Relaxed surfaces of Co2Ni13 (P-1)

Miller indices refer to the conventional cell with roughly a = 4.3 Å, b = 6.1 Å, c = 6.6 Å, alpha = 107.9°, beta = 96.2°, gamma = 90.2°. A slab's termination, or an adsorbate's site, needn't be the most stable one. Unless it was free, the lattice is the bulk crystal's, which may come from another functional.

A (2-10) slab (10 Co and 65 Ni atoms, net moment 62 μB), relaxed in RPBE:
75
Lattice="6.6431 0 0 -2.3968 12.3363 0 0 0 22.2432" pbc="T T F"
Ni 0.008 0.006 7.033
Ni 1.897 1.642 7.044
Ni 6.161 2.461 7.043
Ni 3.789 3.286 7.047
Ni 1.424 4.113 7.042
Ni 5.683 4.935 7.037
Ni 3.317 5.755 7.047
Ni 0.932 6.576 7.05
Ni -1.435 7.398 7.04
Ni 0.457 9.05 7.04
Ni 2.356 10.699 7.041
Co 4.26 0.811 7.086
Ni 2.825 8.23 7.055
Ni -1.909 9.875 7.052
Co -0.003 11.516 7.083
Co -0.511 6.302 9.049
Ni 2.847 0.55 9.072
Ni 0.465 1.371 9.066
Ni 4.739 2.201 9.065
Ni 2.367 3.022 9.077
Ni -0.011 3.848 9.07
Co 4.278 4.668 9.055
Ni 1.887 5.489 9.065
Ni 3.784 7.127 9.072
Ni 1.403 7.95 9.076
Ni -0.969 8.771 9.078
Ni 3.306 9.6 9.075
Ni 0.925 10.42 9.072
Ni -1.445 11.246 9.073
Ni 2.819 12.062 9.067
Ni 1.414 0.276 11.121
Ni 5.678 1.098 11.115
Ni 3.312 1.926 11.133
Ni 0.938 2.749 11.117
Ni 5.2 3.577 11.128
Ni 2.838 4.392 11.122
Ni 0.454 5.214 11.121
Ni 4.734 6.029 11.115
Ni 2.354 6.857 11.126
Ni -0.02 7.68 11.11
Ni 4.256 8.508 11.128
Ni 1.877 9.33 11.122
Co -0.481 10.154 11.12
Ni 3.769 10.971 11.122
Co 1.376 11.788 11.124
Ni 6.629 0.006 13.168
Ni 4.26 0.835 13.165
Ni 1.889 1.656 13.167
Ni 6.151 2.479 13.171
Co 3.802 3.304 13.194
Ni 1.405 4.117 13.178
Co 5.657 4.938 13.189
Ni 3.303 5.758 13.173
Ni 0.924 6.584 13.166
Ni 5.196 7.405 13.178
Ni 2.827 8.235 13.177
Ni 0.445 9.056 13.171
Ni 4.719 9.88 13.176
Ni 2.34 10.697 13.17
Ni -0.03 11.522 13.171
Ni 2.834 0.556 15.203
Ni 0.466 1.376 15.189
Ni 4.727 2.208 15.204
Ni 2.359 3.03 15.194
Ni -0.025 3.851 15.196
Ni 4.251 4.671 15.206
Ni 1.868 5.493 15.201
Ni -0.498 6.32 15.197
Ni 3.774 7.145 15.201
Ni 1.395 7.964 15.199
Co -0.968 8.795 15.157
Ni 3.284 9.6 15.211
Co 0.897 10.426 15.16
Ni -1.461 11.243 15.203
Ni 2.804 12.067 15.191

A (2-10) slab with O added as an adsorbate (10 Co, 65 Ni and 1 O atoms, net moment 62.2 μB), relaxed in RPBE with the first 45 atoms held:
76
Lattice="6.6431 0 0 -2.3968 12.3363 0 0 0 22.2432" pbc="T T F"
Ni 0.008 0.006 5.783
Co 4.26 0.811 5.836
Ni 1.897 1.642 5.794
Ni 6.161 2.461 5.793
Ni 3.789 3.286 5.797
Ni 1.424 4.113 5.792
Ni 5.683 4.935 5.787
Ni 3.317 5.755 5.797
Ni 0.932 6.576 5.8
Ni -1.435 7.398 5.79
Ni 2.825 8.23 5.805
Ni 0.457 9.05 5.79
Ni -1.909 9.875 5.802
Ni 2.356 10.699 5.791
Co -0.003 11.516 5.833
Ni 2.847 0.55 7.822
Ni 0.465 1.371 7.816
Ni 4.739 2.201 7.815
Ni 2.367 3.022 7.827
Ni -0.011 3.848 7.82
Co 4.278 4.668 7.805
Ni 1.887 5.489 7.815
Co -0.511 6.302 7.799
Ni 3.784 7.127 7.822
Ni 1.403 7.95 7.826
Ni -0.969 8.771 7.828
Ni 3.306 9.6 7.825
Ni 0.925 10.42 7.822
Ni -1.445 11.246 7.823
Ni 2.819 12.062 7.817
Ni 1.414 0.276 9.871
Ni 5.678 1.098 9.865
Ni 3.312 1.926 9.883
Ni 0.938 2.749 9.867
Ni 5.2 3.577 9.878
Ni 2.838 4.392 9.872
Ni 0.454 5.214 9.871
Ni 4.734 6.029 9.865
Ni 2.354 6.857 9.876
Ni -0.02 7.68 9.86
Ni 4.256 8.508 9.878
Ni 1.877 9.33 9.872
Co -0.481 10.154 9.87
Ni 3.769 10.971 9.872
Co 1.376 11.788 9.874
Ni 4.261 0.836 11.903
Ni 1.884 1.658 11.909
Ni 6.149 2.479 11.913
Co 3.799 3.305 11.939
Ni 1.401 4.117 11.922
Co 5.653 4.937 11.933
Ni 3.299 5.759 11.916
Ni 0.918 6.582 11.908
Ni 5.196 7.41 11.924
Ni 2.824 8.235 11.913
Ni 0.44 9.063 11.942
Ni 4.721 9.879 11.931
Ni 2.335 10.702 11.912
Ni -0.03 11.52 11.929
Ni 4.242 12.332 11.932
Ni 2.847 0.614 13.93
Ni 0.462 1.394 13.927
Ni 4.73 2.223 13.945
Ni 2.358 3.043 13.939
Ni -0.026 3.853 13.941
Ni 1.867 5.484 13.945
Ni -0.502 6.312 13.934
Ni 3.776 7.137 13.933
Ni 1.415 7.919 13.926
Ni 3.232 9.592 13.925
Ni 2.795 12.081 13.918
Ni 4.249 4.671 13.951
Co -0.992 8.752 14
Co 0.93 10.448 14.002
Ni -1.496 11.285 14.048
O -0.498 10.128 15.151

A (2-10) slab with O added as an adsorbate (10 Co, 65 Ni and 1 O atoms, net moment 62.4 μB), relaxed in RPBE with the first 45 atoms held:
76
Lattice="6.6431 0 0 -2.3968 12.3363 0 0 0 22.2432" pbc="T T F"
Ni 0.008 0.006 5.783
Co 4.26 0.811 5.836
Ni 1.897 1.642 5.794
Ni 6.161 2.461 5.793
Ni 3.789 3.286 5.797
Ni 1.424 4.113 5.792
Ni 5.683 4.935 5.787
Ni 3.317 5.755 5.797
Ni 0.932 6.576 5.8
Ni -1.435 7.398 5.79
Ni 2.825 8.23 5.805
Ni 0.457 9.05 5.79
Ni -1.909 9.875 5.802
Ni 2.356 10.699 5.791
Co -0.003 11.516 5.833
Ni 2.847 0.55 7.822
Ni 0.465 1.371 7.816
Ni 4.739 2.201 7.815
Ni 2.367 3.022 7.827
Ni -0.011 3.848 7.82
Co 4.278 4.668 7.805
Ni 1.887 5.489 7.815
Co -0.511 6.302 7.799
Ni 3.784 7.127 7.822
Ni 1.403 7.95 7.826
Ni -0.969 8.771 7.828
Ni 3.306 9.6 7.825
Ni 0.925 10.42 7.822
Ni -1.445 11.246 7.823
Ni 2.819 12.062 7.817
Ni 1.414 0.276 9.871
Ni 5.678 1.098 9.865
Ni 3.312 1.926 9.883
Ni 0.938 2.749 9.867
Ni 5.2 3.577 9.878
Ni 2.838 4.392 9.872
Ni 0.454 5.214 9.871
Ni 4.734 6.029 9.865
Ni 2.354 6.857 9.876
Ni -0.02 7.68 9.86
Ni 4.256 8.508 9.878
Ni 1.877 9.33 9.872
Co -0.481 10.154 9.87
Ni 3.769 10.971 9.872
Co 1.376 11.788 9.874
Ni 6.627 0.008 11.908
Ni 4.254 0.834 11.908
Ni 1.885 1.656 11.913
Ni 6.145 2.48 11.914
Co 3.797 3.303 11.936
Ni 1.4 4.118 11.924
Co 5.656 4.935 11.93
Ni 3.301 5.758 11.915
Ni 0.928 6.595 11.923
Ni 5.2 7.414 11.933
Ni 2.818 8.234 11.932
Ni 0.446 9.058 11.919
Ni -1.912 9.876 11.924
Ni 2.332 10.695 11.924
Ni -0.024 11.516 11.927
Ni 2.837 0.578 13.945
Ni 0.466 1.392 13.932
Ni 4.728 2.214 13.948
Ni 2.359 3.034 13.939
Ni -0.024 3.841 13.942
Ni 4.249 4.657 13.95
Ni 1.873 5.478 13.942
Ni -0.512 6.265 13.923
Ni 3.769 7.126 13.934
Ni 3.325 9.611 13.93
Ni -1.489 11.295 13.926
Ni 2.802 12.089 13.93
Ni 1.419 7.927 14.042
Co -1.026 8.77 13.986
Co 0.931 10.491 13.991
O 0.411 9.102 15.119

A (2-10) slab with O added as an adsorbate (10 Co, 65 Ni and 1 O atoms, net moment 62 μB), relaxed in RPBE with the first 45 atoms held:
76
Lattice="6.6431 0 0 -2.3968 12.3363 0 0 0 22.2432" pbc="T T F"
Ni 0.008 0.006 5.783
Co 4.26 0.811 5.836
Ni 1.897 1.642 5.794
Ni 6.161 2.461 5.793
Ni 3.789 3.286 5.797
Ni 1.424 4.113 5.792
Ni 5.683 4.935 5.787
Ni 3.317 5.755 5.797
Ni 0.932 6.576 5.8
Ni -1.435 7.398 5.79
Ni 2.825 8.23 5.805
Ni 0.457 9.05 5.79
Ni -1.909 9.875 5.802
Ni 2.356 10.699 5.791
Co -0.003 11.516 5.833
Ni 2.847 0.55 7.822
Ni 0.465 1.371 7.816
Ni 4.739 2.201 7.815
Ni 2.367 3.022 7.827
Ni -0.011 3.848 7.82
Co 4.278 4.668 7.805
Ni 1.887 5.489 7.815
Co -0.511 6.302 7.799
Ni 3.784 7.127 7.822
Ni 1.403 7.95 7.826
Ni -0.969 8.771 7.828
Ni 3.306 9.6 7.825
Ni 0.925 10.42 7.822
Ni -1.445 11.246 7.823
Ni 2.819 12.062 7.817
Ni 1.414 0.276 9.871
Ni 5.678 1.098 9.865
Ni 3.312 1.926 9.883
Ni 0.938 2.749 9.867
Ni 5.2 3.577 9.878
Ni 2.838 4.392 9.872
Ni 0.454 5.214 9.871
Ni 4.734 6.029 9.865
Ni 2.354 6.857 9.876
Ni -0.02 7.68 9.86
Ni 4.256 8.508 9.878
Ni 1.877 9.33 9.872
Co -0.481 10.154 9.87
Ni 3.769 10.971 9.872
Co 1.376 11.788 9.874
Ni 6.624 0.006 11.911
Ni 4.258 0.834 11.909
Ni 1.886 1.654 11.913
Ni 6.146 2.478 11.915
Co 3.797 3.305 11.937
Ni 1.403 4.117 11.922
Co 5.651 4.936 11.929
Ni 3.307 5.772 11.938
Ni 0.925 6.584 11.905
Ni 5.196 7.411 11.936
Ni 2.83 8.234 11.932
Ni 0.441 9.059 11.918
Ni 4.719 9.876 11.931
Ni 2.35 10.685 11.937
Ni -0.029 11.519 11.91
Ni 2.834 0.566 13.945
Ni 0.463 1.387 13.934
Ni 4.725 2.208 13.947
Ni 2.357 3.025 13.938
Ni -0.024 3.839 13.94
Ni 4.249 4.655 13.947
Ni 1.867 5.477 13.937
Ni -0.478 6.269 13.925
Ni 1.335 7.949 13.917
Co 0.892 10.434 13.891
Ni -1.453 11.298 13.928
Ni 2.795 12.085 13.934
Ni 3.747 7.104 14.05
Co -0.955 8.811 14
Ni 3.243 9.636 14.06
O 4.284 8.52 15.147
